Relaxed point defects in AsAgO2F2 (Cmmm)

Each is one defect in a periodic cell, named by the atoms that it adds and removes. Nearby atoms may have rearranged, and its site needn't be the most stable one. Unless it was free, the lattice is the bulk crystal's, which may come from another functional.

Ge in place of one As atom (Ag24As23F48GeO48, charge -1), loosely relaxed in r2SCAN:
144
Lattice="-6.8534 -8.0398 8.2859 6.8534 -8.0398 8.2859 -6.8534 8.0398 8.2859" pbc="T T T"
F 0.005 -1.803 2.82
O -2.222 -4.015 4.138
Ag 0 -4.013 4.139
O 2.223 -4.015 4.138
Ag -3.417 0 4.135
O -1.204 0.002 4.172
As -3.421 -4.014 5.524
As 3.421 -4.015 5.524
F -3.425 -2.224 5.518
F -3.425 2.225 5.519
As -3.421 4.014 5.524
F 0.003 -1.793 5.551
O -4.62 -4.011 6.906
O -2.212 -4.005 6.902
Ag 0 -4.008 6.902
O 2.211 -4.006 6.902
O -5.648 0 6.904
Ag -3.424 0 6.9
O -1.203 0.002 6.913
O -4.62 4.012 6.907
Ge -6.851 -8.038 8.285
As 0.002 -8.04 8.286
F 0.002 -6.249 8.286
F -3.4 -5.795 8.286
F 3.399 -5.796 8.286
As -3.415 -4.008 8.286
As 3.414 -4.009 8.286
F -3.416 -2.218 8.285
F -6.853 -1.787 8.286
F 0.001 -1.793 8.285
As -6.853 0.001 8.286
As 0 0.001 8.286
F -6.853 1.788 8.285
F -3.416 2.219 8.286
As -3.415 4.008 8.286
F -6.846 6.198 8.288
O -5.629 -8.035 9.739
Ag -3.439 -8.04 9.666
O -1.205 -8.039 9.666
O 1.209 -8.04 9.666
Ag 3.444 -8.039 9.666
O 5.633 -8.039 9.738
Ag -6.854 -4.124 9.661
O -4.62 -4.011 9.665
O -2.212 -4.005 9.669
Ag 0 -4.009 9.67
O 2.211 -4.006 9.67
O -5.648 0 9.668
Ag -3.424 0 9.672
O -1.203 -0.001 9.658
O -4.62 4.012 9.665
Ag -6.854 4.124 9.663
F -3.407 -10.278 11.045
F 3.407 -10.277 11.045
F 0.002 -9.83 11.046
As -6.852 -8.036 11.045
As 0.002 -8.04 11.048
F 0.001 -6.25 11.045
F -3.407 -5.801 11.045
F 3.407 -5.802 11.045
As -3.421 -4.014 11.047
As 3.421 -4.015 11.047
F -6.853 -1.789 11.048
F 0.002 -1.798 11.02
As -6.853 0.001 11.048
As 0.001 -0.002 11.045
F -6.853 1.79 11.048
As -3.421 4.014 11.047
F -6.855 -6.23 11.105
F -3.425 -2.224 11.053
F -3.425 2.225 11.053
O -2.222 -12.065 12.434
O 2.223 -12.063 12.434
Ag -3.434 -8.04 12.421
O -1.204 -8.039 12.427
O 1.207 -8.04 12.427
O -9.076 -4.025 12.424
Ag -6.853 -4.021 12.424
O -4.631 -4.024 12.424
O -2.222 -4.015 12.434
Ag 0 -4.018 12.433
O 2.223 -4.015 12.434
Ag -10.287 0 12.436
O -8.058 0.001 12.431
O -5.647 0 12.43
Ag -3.417 0 12.436
O -1.203 -0.002 12.399
O -5.647 -8.035 12.458
F -3.428 -10.265 13.805
F 0.001 -9.829 13.81
As -6.852 -8.036 13.811
As 0.001 -8.04 13.81
F 0.001 -6.25 13.81
F -6.854 -6.24 13.838
F -3.428 -5.814 13.805
As -3.433 -4.025 13.81
F -10.261 -2.238 13.813
F -3.446 -2.237 13.813
F -6.852 -1.789 13.812
F 0.004 -1.808 13.752
As -6.852 0.001 13.809
F -6.852 1.791 13.812
F -10.261 2.239 13.813
F -3.446 2.238 13.813
O -12.482 0.001 15.118
O -1.22 -0.002 15.118
Ag 0 -12.16 15.194
O -2.234 -12.053 15.192
O -5.649 -8.037 15.199
Ag -3.429 -8.039 15.186
O -1.205 -8.039 15.189
O -9.065 -4.035 15.188
Ag -6.854 -4.03 15.188
O -4.642 -4.033 15.188
O -2.234 -4.027 15.193
Ag -0.001 -3.912 15.196
Ag -10.293 0 15.191
O -8.059 0.001 15.192
O -5.645 0 15.191
Ag -3.41 0 15.191
F -0.002 -14.235 16.569
F -3.439 -10.259 16.571
F -6.854 -6.246 16.572
F -3.439 -5.82 16.572
As -3.439 -4.031 16.572
F -10.253 -2.245 16.572
F -3.455 -2.244 16.572
F -6.851 -1.79 16.572
O -5.649 -8.041 17.944
O -2.234 -12.053 17.951
Ag -3.429 -8.04 17.957
O -1.205 -8.039 17.954
O -9.065 -4.035 17.955
Ag -6.854 -4.031 17.955
O -4.642 -4.033 17.955
O -2.234 -4.027 17.951
F -3.428 -10.265 19.338
F -6.853 -6.245 19.306
F -3.428 -5.814 19.339
As -3.433 -4.025 19.333
O -5.647 -8.04 20.684
Ag -6.853 -4.026 20.718
F -6.854 -6.234 22.038
As -6.851 -8.04 22.098
